Relaxed point defects in Nb2Mo2Si4NiCo3 (P1)

Each is one defect in a periodic cell, named by the atoms that it adds and removes. Nearby atoms may have rearranged, and its site needn't be the most stable one. Unless it was free, the lattice is the bulk crystal's, which may come from another functional.

One Nb vacancy (Co24Mo16Nb15Ni8Si32, net moment 0.5 μB), relaxed in r2SCAN:
95
Lattice="-4.7944 8.2076 -0.0033 7.0248 4.1096 -7.7264 11.8125 -4.0956 -23.1807" pbc="T T T"
Si 15.132 3.359 -28.978
Si 12.735 7.458 -28.982
Mo 16.442 1.36 -27.523
Mo 14.036 5.471 -27.523
Si 14.141 0.003 -27.032
Si 11.74 4.11 -27.038
Nb 14.109 2.749 -26.516
Nb 11.714 6.848 -26.514
Co 14.225 -1.333 -25.087
Co 13.015 0.722 -25.097
Si 15.432 0.788 -25.119
Co 11.81 2.771 -25.119
Co 10.609 4.83 -25.101
Si 13.048 4.863 -25.109
Mo 11.834 -1.333 -23.682
Mo 9.429 2.755 -23.683
Mo 14.138 2.764 -23.666
Mo 11.691 6.851 -23.682
Si 7.052 4.114 -23.187
Si 11.705 4.124 -23.207
Si 9.374 8.173 -23.187
Nb 11.766 1.394 -22.674
Co 9.301 5.458 -22.703
Co 10.552 -0.709 -21.253
Ni 9.353 1.348 -21.254
Co 8.148 3.392 -21.278
Si 10.404 3.381 -21.272
Co 12.856 3.407 -21.254
Ni 6.974 5.455 -21.264
Ni 11.553 5.508 -21.287
Si 8.037 7.454 -21.265
Ni 9.304 9.464 -21.26
Mo 11.729 1.369 -19.804
Mo 9.337 5.44 -19.828
Si 9.437 0.01 -19.318
Si 7.033 4.105 -19.319
Nb 9.397 2.758 -18.799
Nb 7.012 6.848 -18.797
Co 9.506 -1.324 -17.403
Co 8.296 0.733 -17.393
Si 10.737 0.772 -17.392
Co 7.083 2.77 -17.391
Co 5.887 4.824 -17.397
Si 8.322 4.872 -17.39
Mo 9.422 2.76 -15.953
Mo 7.027 6.864 -15.953
Si 9.416 -0.001 -15.481
Si 7.007 4.089 -15.472
Nb 4.651 5.481 -14.971
Nb 7.03 1.382 -14.933
Si 5.568 3.399 -13.519
Co 8.107 3.38 -13.529
Ni 6.952 5.46 -13.528
Si 3.325 7.419 -13.523
Co 5.741 7.497 -13.53
Ni 4.543 9.551 -13.528
Mo 6.988 1.362 -12.072
Mo 4.64 5.453 -12.047
Si 4.719 0.015 -11.595
Si 2.379 4.076 -11.621
Si 7.039 4.112 -11.585
Si 4.64 8.213 -11.587
Nb 2.292 6.831 -11.07
Nb 4.688 2.746 -11.049
Co 4.788 -1.335 -9.67
Co 3.572 0.714 -9.678
Si 6.026 0.768 -9.659
Co 2.385 2.759 -9.67
Co 7.111 2.785 -9.65
Co 1.2 4.821 -9.694
Si 3.633 4.872 -9.653
Co 4.72 6.884 -9.655
Co 3.509 8.938 -9.664
Co 5.921 4.837 -9.632
Mo 4.719 2.749 -8.219
Mo 2.327 6.86 -8.226
Si 4.709 -0.01 -7.755
Si 2.312 4.098 -7.758
Nb 2.332 1.376 -7.228
Nb -0.062 5.48 -7.229
Nb 4.659 5.479 -7.217
Nb 2.247 9.583 -7.223
Si 1.001 3.352 -5.793
Co 3.43 3.384 -5.8
Ni 2.242 5.446 -5.799
Si -1.413 7.453 -5.796
Co 1.03 7.485 -5.804
Ni -0.16 9.547 -5.799
Mo 2.307 1.352 -4.326
Mo -0.089 5.455 -4.336
Nb -0.013 2.729 -3.325
Nb -2.43 6.845 -3.334
Si 1.338 0.773 -1.887
Si -1.078 4.866 -1.931
Si -2.384 4.097 -0.022

One Mo vacancy (Co24Mo15Nb16Ni8Si32, net moment 0.2 μB), relaxed in r2SCAN:
95
Lattice="-4.7944 8.2076 -0.0033 7.0248 4.1096 -7.7264 11.8125 -4.0956 -23.1807" pbc="T T T"
Si 15.127 3.361 -28.971
Si 12.738 7.462 -28.971
Mo 16.444 1.364 -27.524
Mo 14.029 5.468 -27.522
Si 14.141 0.014 -27.037
Si 11.743 4.112 -27.037
Nb 14.111 2.753 -26.506
Nb 11.709 6.849 -26.517
Co 14.202 -1.332 -25.12
Co 13.015 0.73 -25.101
Si 15.451 0.779 -25.123
Co 11.809 2.781 -25.117
Co 10.6 4.835 -25.11
Si 13.049 4.885 -25.109
Mo 11.827 -1.335 -23.673
Mo 9.417 2.795 -23.663
Mo 14.143 2.765 -23.66
Mo 11.732 6.885 -23.676
Si 11.738 4.122 -23.2
Si 9.38 8.197 -23.197
Nb 11.761 1.394 -22.68
Nb 9.372 5.474 -22.631
Ni 9.344 1.345 -21.252
Si 8.001 7.504 -21.254
Ni 9.307 9.465 -21.257
Co 10.536 -0.71 -21.249
Si 10.429 3.343 -21.237
Co 8.157 3.396 -21.235
Co 12.866 3.397 -21.25
Ni 6.977 5.469 -21.242
Ni 11.575 5.484 -21.208
Mo 11.725 1.387 -19.792
Co 9.282 5.434 -19.768
Si 9.44 0.01 -19.312
Si 7.042 4.108 -19.325
Nb 9.4 2.748 -18.778
Nb 7.025 6.849 -18.787
Co 9.51 -1.319 -17.403
Co 8.303 0.738 -17.397
Si 10.735 0.766 -17.383
Co 7.105 2.786 -17.404
Co 5.915 4.844 -17.418
Si 8.346 4.881 -17.389
Mo 9.421 2.769 -15.935
Mo 7.036 6.863 -15.946
Si 9.414 0.007 -15.476
Si 7.018 4.096 -15.471
Nb 4.667 5.495 -14.978
Nb 7.027 1.392 -14.931
Si 5.549 3.394 -13.526
Co 8.107 3.381 -13.518
Ni 6.953 5.461 -13.522
Si 3.33 7.42 -13.518
Co 5.74 7.498 -13.522
Ni 4.545 9.555 -13.519
Mo 7.011 1.351 -12.069
Mo 4.628 5.443 -12.054
Si 4.729 0.002 -11.575
Si 2.355 4.111 -11.604
Si 7.017 4.102 -11.591
Si 4.64 8.218 -11.582
Nb 4.647 2.719 -11.05
Nb 2.298 6.844 -11.06
Co 4.785 -1.341 -9.657
Co 3.585 0.715 -9.679
Si 6.027 0.761 -9.651
Co 2.403 2.77 -9.696
Co 7.091 2.773 -9.665
Co 1.194 4.823 -9.682
Co 5.898 4.827 -9.657
Co 4.716 6.885 -9.659
Co 3.507 8.941 -9.658
Si 3.623 4.884 -9.649
Mo 4.725 2.755 -8.215
Mo 2.327 6.863 -8.217
Si 2.315 4.09 -7.76
Si 4.705 -0.005 -7.749
Si 4.635 8.208 -7.748
Si 2.238 12.311 -7.744
Nb 2.333 1.376 -7.229
Nb -0.061 5.481 -7.223
Nb 4.658 5.48 -7.215
Nb 2.252 9.592 -7.217
Si 1.001 3.353 -5.791
Co 3.433 3.386 -5.801
Ni 2.243 5.447 -5.797
Si -1.413 7.456 -5.79
Co 1.029 7.488 -5.799
Ni -0.16 9.551 -5.798
Mo 2.309 1.355 -4.331
Mo -0.088 5.46 -4.336
Nb -0.022 2.737 -3.326
Nb -2.427 6.847 -3.324
Si 1.307 0.767 -1.918
Si -1.079 4.873 -1.927

One Co vacancy (Co23Mo16Nb16Ni8Si32, net moment 1.8 μB), relaxed in r2SCAN:
95
Lattice="-4.7944 8.2076 -0.0033 7.0248 4.1096 -7.7264 11.8125 -4.0956 -23.1807" pbc="T T T"
Si 15.131 3.361 -28.974
Si 12.729 7.46 -28.977
Mo 16.435 1.37 -27.521
Mo 14.04 5.467 -27.521
Si 14.14 0.015 -27.042
Si 11.746 4.11 -27.043
Nb 14.108 2.751 -26.508
Nb 11.713 6.852 -26.517
Co 14.203 -1.333 -25.139
Co 13.012 0.726 -25.099
Si 15.439 0.776 -25.122
Co 11.809 2.776 -25.116
Co 10.604 4.831 -25.134
Si 13.04 4.879 -25.109
Mo 11.83 -1.34 -23.678
Mo 9.42 2.787 -23.671
Mo 14.139 2.761 -23.662
Mo 11.732 6.885 -23.683
Si 11.728 4.121 -23.205
Si 9.381 8.19 -23.199
Nb 11.766 1.384 -22.673
Nb 9.359 5.471 -22.676
Co 10.551 -0.711 -21.254
Ni 9.349 1.346 -21.255
Co 8.127 3.375 -21.254
Ni 6.939 5.443 -21.256
Ni 9.305 9.466 -21.256
Si 10.415 3.362 -21.242
Co 12.86 3.394 -21.248
Ni 11.611 5.5 -21.248
Si 8.039 7.451 -21.246
Mo 11.73 1.368 -19.797
Mo 9.319 5.443 -19.787
Si 9.437 0.01 -19.314
Si 7.035 4.114 -19.316
Nb 9.396 2.752 -18.784
Nb 7.012 6.849 -18.785
Co 9.497 -1.325 -17.398
Co 8.288 0.731 -17.388
Si 10.733 0.77 -17.387
Co 7.096 2.776 -17.4
Co 5.897 4.838 -17.405
Si 8.326 4.875 -17.384
Mo 9.423 2.761 -15.947
Mo 7.026 6.869 -15.948
Si 9.414 0.005 -15.478
Si 7.014 4.093 -15.472
Nb 4.658 5.491 -14.974
Nb 7.025 1.387 -14.928
Si 5.557 3.403 -13.525
Co 8.108 3.381 -13.525
Ni 6.955 5.463 -13.527
Si 3.327 7.42 -13.521
Co 5.74 7.499 -13.527
Ni 4.545 9.555 -13.525
Mo 7.004 1.356 -12.073
Mo 4.634 5.452 -12.056
Si 4.712 0.022 -11.583
Si 2.38 4.074 -11.613
Si 7.027 4.106 -11.597
Si 4.639 8.217 -11.586
Nb 2.292 6.833 -11.067
Nb 4.688 2.744 -11.048
Co 4.787 -1.338 -9.669
Si 6.021 0.761 -9.659
Co 7.1 2.772 -9.665
Co 1.197 4.821 -9.692
Co 5.902 4.833 -9.656
Si 3.623 4.872 -9.654
Co 4.71 6.88 -9.664
Co 3.502 8.935 -9.667
Co 3.58 0.716 -9.649
Co 2.392 2.764 -9.649
Mo 4.722 2.757 -8.22
Mo 2.326 6.861 -8.225
Si 2.31 4.102 -7.754
Si 4.637 8.207 -7.752
Si 4.714 -0.012 -7.749
Si 7.029 4.102 -7.75
Nb 2.332 1.378 -7.225
Nb -0.063 5.481 -7.228
Nb 4.651 5.484 -7.221
Nb 2.254 9.584 -7.227
Si 0.999 3.355 -5.794
Co 3.427 3.385 -5.802
Ni 2.241 5.449 -5.798
Si -1.413 7.455 -5.794
Co 1.032 7.487 -5.802
Ni -0.159 9.548 -5.801
Mo 2.308 1.354 -4.337
Mo -0.09 5.459 -4.339
Nb -0.022 2.739 -3.33
Nb -2.424 6.843 -3.33
Si 1.307 0.763 -1.931
Si -1.082 4.87 -1.929

One Ni vacancy (Co24Mo16Nb16Ni7Si32, net moment 3.2 μB), relaxed in r2SCAN:
95
Lattice="-4.7944 8.2076 -0.0033 7.0248 4.1096 -7.7264 11.8125 -4.0956 -23.1807" pbc="T T T"
Si 15.123 3.354 -28.974
Si 12.724 7.455 -28.976
Mo 16.426 1.358 -27.52
Mo 14.034 5.459 -27.523
Si 14.131 0.004 -27.04
Si 11.741 4.101 -27.045
Nb 14.104 2.737 -26.51
Nb 11.704 6.844 -26.516
Co 14.192 -1.333 -25.126
Co 12.991 0.724 -25.115
Si 15.432 0.762 -25.107
Co 11.8 2.78 -25.104
Co 10.59 4.829 -25.144
Si 13.038 4.864 -25.123
Mo 11.826 -1.357 -23.672
Mo 9.419 2.76 -23.679
Mo 14.129 2.755 -23.667
Mo 11.747 6.838 -23.677
Si 14.128 -0.011 -23.203
Si 11.721 4.146 -23.198
Nb 11.751 1.387 -22.675
Nb 9.348 5.487 -22.676
Co 10.522 -0.716 -21.255
Ni 9.347 1.358 -21.253
Co 8.122 3.383 -21.258
Co 12.806 3.469 -21.251
Ni 6.93 5.448 -21.252
Co 10.467 7.418 -21.25
Ni 9.253 9.55 -21.252
Si 10.42 3.376 -21.244
Si 8.01 7.455 -21.245
Mo 11.722 1.358 -19.796
Mo 9.311 5.465 -19.791
Si 9.429 0.003 -19.315
Si 7.032 4.102 -19.317
Nb 9.394 2.744 -18.782
Nb 6.996 6.839 -18.785
Co 9.491 -1.342 -17.393
Co 8.292 0.718 -17.397
Si 10.723 0.765 -17.385
Co 7.095 2.763 -17.4
Co 5.888 4.82 -17.399
Si 8.322 4.858 -17.382
Mo 9.422 2.743 -15.945
Mo 7.022 6.848 -15.945
Si 7.006 4.087 -15.471
Si 4.624 8.181 -15.481
Nb 7.047 1.365 -14.971
Nb 4.64 5.449 -14.933
Si 5.683 3.182 -13.525
Co 8.144 3.372 -13.526
Ni 6.926 5.418 -13.525
Si 3.299 7.448 -13.522
Co 5.737 7.475 -13.529
Ni 4.549 9.535 -13.525
Mo 7.006 1.358 -12.06
Mo 4.606 5.437 -12.071
Si 4.703 0.056 -11.602
Si 2.322 4.095 -11.585
Si 7.019 4.1 -11.596
Si 4.637 8.196 -11.587
Nb 4.683 2.729 -11.054
Nb 2.274 6.837 -11.064
Co 4.778 -1.33 -9.686
Si 6.016 0.756 -9.652
Co 2.372 2.763 -9.66
Co 7.097 2.766 -9.664
Co 1.173 4.821 -9.668
Co 5.89 4.821 -9.66
Si 3.613 4.862 -9.659
Co 4.697 6.868 -9.666
Co 3.5 8.928 -9.666
Co 3.568 0.721 -9.642
Mo 4.714 2.75 -8.219
Mo 2.319 6.852 -8.224
Si 4.708 -0.021 -7.75
Si 2.302 4.09 -7.751
Si 4.627 8.201 -7.751
Si 7.023 4.093 -7.748
Nb 2.328 1.364 -7.223
Nb -0.07 5.468 -7.225
Nb 4.642 5.474 -7.224
Nb 2.248 9.578 -7.224
Si 0.99 3.324 -5.792
Co 3.42 3.376 -5.8
Ni 2.232 5.438 -5.798
Si -1.399 7.437 -5.795
Co 1.029 7.48 -5.803
Ni -0.163 9.541 -5.801
Mo 2.299 1.346 -4.339
Mo -0.098 5.45 -4.339
Nb -0.03 2.723 -3.331
Nb -2.427 6.83 -3.334
Si 1.301 0.751 -1.931
Si -1.091 4.861 -1.931

One Si vacancy (Co24Mo16Nb16Ni8Si31, net moment 0.6 μB), relaxed in r2SCAN:
95
Lattice="-4.7944 8.2076 -0.0033 7.0248 4.1096 -7.7264 11.8125 -4.0956 -23.1807" pbc="T T T"
Si 15.126 3.361 -28.973
Si 12.734 7.465 -28.979
Mo 16.436 1.363 -27.518
Mo 14.035 5.472 -27.518
Si 14.137 0.008 -27.039
Si 11.74 4.116 -27.038
Nb 14.104 2.75 -26.509
Nb 11.709 6.852 -26.519
Co 14.197 -1.334 -25.127
Co 13 0.732 -25.118
Si 15.437 0.776 -25.111
Co 11.806 2.781 -25.117
Co 10.591 4.835 -25.123
Si 13.043 4.88 -25.105
Mo 11.826 -1.342 -23.675
Mo 9.422 2.778 -23.675
Mo 14.137 2.769 -23.669
Mo 11.722 6.864 -23.676
Si 14.126 -0.001 -23.212
Si 11.728 4.113 -23.205
Nb 11.754 1.386 -22.676
Nb 9.353 5.49 -22.684
Co 10.528 -0.713 -21.252
Ni 9.345 1.355 -21.252
Co 8.13 3.392 -21.258
Ni 6.94 5.451 -21.256
Ni 11.706 5.504 -21.265
Si 10.418 3.374 -21.246
Co 12.845 3.393 -21.247
Si 8.017 7.459 -21.248
Ni 9.264 9.534 -21.25
Mo 11.724 1.363 -19.791
Mo 9.323 5.472 -19.797
Si 9.428 0.011 -19.309
Si 7.035 4.115 -19.308
Nb 9.395 2.756 -18.785
Nb 7.004 6.847 -18.785
Co 9.494 -1.33 -17.394
Co 8.292 0.733 -17.389
Si 10.725 0.77 -17.381
Co 7.095 2.777 -17.39
Co 5.891 4.829 -17.39
Si 8.299 4.858 -17.343
Mo 9.423 2.764 -15.945
Mo 7.029 6.857 -15.945
Si 9.41 -0.008 -15.478
Si 6.928 4.052 -15.381
Nb 7.026 1.391 -14.915
Nb 4.64 5.47 -14.941
Co 3.565 3.406 -13.539
Co 8.168 3.375 -13.528
Ni 6.954 5.459 -13.525
Si 3.311 7.446 -13.52
Co 5.737 7.483 -13.525
Ni 4.557 9.542 -13.529
Mo 7.032 1.32 -12.063
Mo 4.591 5.492 -12.055
Si 6.944 4.055 -11.708
Si 4.716 0.017 -11.591
Si 2.325 4.1 -11.587
Si 4.633 8.214 -11.581
Nb 4.686 2.741 -11.112
Nb 2.284 6.842 -11.051
Co 4.78 -1.332 -9.668
Co 3.571 0.727 -9.671
Si 6.012 0.775 -9.661
Co 2.387 2.762 -9.669
Co 7.098 2.775 -9.683
Co 1.181 4.826 -9.666
Co 5.896 4.827 -9.686
Si 3.624 4.86 -9.659
Co 4.701 6.876 -9.658
Co 3.498 8.934 -9.654
Mo 4.717 2.757 -8.229
Mo 2.322 6.863 -8.222
Si 4.707 -0.006 -7.756
Si 2.311 4.092 -7.756
Si 7.028 4.104 -7.765
Si 4.631 8.207 -7.75
Nb 2.329 1.368 -7.218
Nb -0.063 5.478 -7.224
Nb 4.652 5.48 -7.228
Nb 2.251 9.59 -7.229
Si 0.998 3.343 -5.794
Co 3.431 3.383 -5.803
Ni 2.24 5.445 -5.799
Si -1.393 7.447 -5.794
Co 1.031 7.487 -5.802
Ni -0.154 9.552 -5.805
Mo 2.312 1.352 -4.352
Mo -0.09 5.456 -4.341
Nb -0.028 2.73 -3.338
Nb -2.426 6.841 -3.339
Si 1.281 0.749 -1.981
Si -1.087 4.867 -1.935
